Relaxed crystal structures

Cu3Sn (Pmmn), relaxed in PBEsol:
{"group": "Pmmn", "origin": 2, "cell": {"a": 4.262, "b": 5.424, "c": 4.78}, "sites": [["Cu", "2a", 0.25, 0.25, 0.2019], ["Cu", "4e", 0.25, 0.5029, 0.6548], ["Sn", "2b", 0.25, 0.75, 0.156]]}
